Relaxed structures: RaAsH

In RaAsH, a fraction x of the As atoms was replaced by P. Every composition used one cell of 12 atoms with 4 of these sites, and the atoms and the lattice relaxed.

RaAsH (R3m), relaxed in r2SCAN (our DFT code):
{"group": "R3m", "cell": {"a": 5.188, "c": 11.137}, "sites": [["As", "3a", 0, 0, 0.5067], ["H", "3a", 0, 0, 0.6451], ["Ra", "3a", 0, 0, 0.0033]]}

RaAsH (R3m), relaxed in PBEsol (our DFT code):
{"group": "R3m", "cell": {"a": 5.119, "c": 10.847}, "sites": [["As", "3a", 0, 0, 0.5053], ["H", "3a", 0, 0, 0.6494], ["Ra", "3a", 0, 0, 0.0004]]}

RaAsH (R3m), relaxed in TM (VASP):
{"group": "R3m", "cell": {"a": 5.148, "c": 10.912}, "sites": [["As", "3a", 0, 0, 0.5059], ["H", "3a", 0, 0, 0.6489], ["Ra", "3a", 0, 0, 0.0004]]}

Ra4As3PH4 (R3m), relaxed in PBEsol (our DFT code):
{"group": "R3m", "cell": {"a": 10.187, "c": 10.802}, "sites": [["As", "9b", 0.0005, 0.5003, 0.5053], ["H", "3a", 0, 0, 0.6431], ["H", "9b", 0.0008, 0.5004, 0.65], ["P", "3a", 0, 0, 0.5079], ["Ra", "3a", 0, 0, 0.0011], ["Ra", "9b", 0.0006, 0.5003, 0.0008]]}

Ra4As3PH4 (R3m), relaxed in TM (VASP):
{"group": "R3m", "cell": {"a": 10.246, "c": 10.868}, "sites": [["As", "9b", 0.0004, 0.5002, 0.5057], ["H", "3a", 0, 0, 0.6426], ["H", "9b", 0.0002, 0.5001, 0.6492], ["P", "3a", 0, 0, 0.5092], ["Ra", "3a", 0, 0, 0.0008], ["Ra", "9b", 0.001, 0.5005, 0.001]]}

Ra2AsPH2 (Pm), relaxed in r2SCAN (our DFT code):
{"group": "Pm", "cell": {"a": 4.726, "b": 5.139, "c": 6.982, "beta": 97.08}, "sites": [["As", "1a", 0.9862, 0, 0.4937], ["H", "1a", 0.7066, 0, 0.3547], ["H", "1b", 0.2213, 0.5, 0.8595], ["P", "1b", 0.4823, 0.5, 0.9904], ["Ra", "1a", 0.991, 0, 0.9965], ["Ra", "1b", 0.4923, 0.5, 0.4951]]}

Ra2AsPH2 (Pm), relaxed in PBEsol (our DFT code):
{"group": "Pm", "cell": {"a": 4.627, "b": 5.068, "c": 6.863, "beta": 97.73}, "sites": [["As", "1a", 0.9888, 0, 0.4951], ["H", "1a", 0.698, 0, 0.3502], ["H", "1b", 0.2134, 0.5, 0.8556], ["P", "1b", 0.4848, 0.5, 0.9916], ["Ra", "1a", 0.997, 0, 0.9993], ["Ra", "1b", 0.4976, 0.5, 0.4979]]}

Ra2AsPH2 (Pm), relaxed in TM (VASP):
{"group": "Pm", "cell": {"a": 4.656, "b": 5.098, "c": 6.904, "beta": 97.79}, "sites": [["As", "1a", 0.9887, 0, 0.4952], ["H", "1a", 0.7004, 0, 0.3509], ["H", "1b", 0.2145, 0.5, 0.8557], ["P", "1b", 0.4818, 0.5, 0.9905], ["Ra", "1a", 0.9959, 0, 0.9996], ["Ra", "1b", 0.4985, 0.5, 0.4979]]}

Ra4AsP3H4 (R3m), relaxed in PBEsol (our DFT code):
{"group": "R3m", "cell": {"a": 10.085, "c": 10.706}, "sites": [["As", "3a", 0, 0, 0.5054], ["H", "3a", 0, 0, 0.6513], ["H", "9b", 0.167, 0.334, 0.9776], ["P", "9b", 0.1669, 0.3339, 0.8412], ["Ra", "3a", 0, 0, 0.0017], ["Ra", "9b", 0.167, 0.3339, 0.3352]]}

Ra4AsP3H4 (R3m), relaxed in TM (VASP):
{"group": "R3m", "cell": {"a": 10.147, "c": 10.76}, "sites": [["As", "3a", 0, 0, 0.0052], ["H", "3a", 0, 0, 0.1501], ["H", "9b", 0.1671, 0.3341, 0.477], ["P", "9b", 0.1669, 0.3338, 0.3423], ["Ra", "3a", 0, 0, 0.502], ["Ra", "9b", 0.1672, 0.3344, 0.8351]]}

RaPH (R3m), relaxed in r2SCAN (our DFT code):
{"group": "R3m", "cell": {"a": 5.087, "c": 10.938}, "sites": [["H", "3a", 0, 0, 0.6408], ["P", "3a", 0, 0, 0.5091], ["Ra", "3a", 0, 0, 0.0052]]}

RaPH (R3m), relaxed in PBEsol (our DFT code):
{"group": "R3m", "cell": {"a": 5.016, "c": 10.656}, "sites": [["H", "3a", 0, 0, 0.6448], ["P", "3a", 0, 0, 0.5079], ["Ra", "3a", 0, 0, 0.0023]]}

RaPH (R3m), relaxed in TM (VASP):
{"group": "R3m", "cell": {"a": 5.047, "c": 10.711}, "sites": [["H", "3a", 0, 0, 0.644], ["P", "3a", 0, 0, 0.5087], ["Ra", "3a", 0, 0, 0.0024]]}
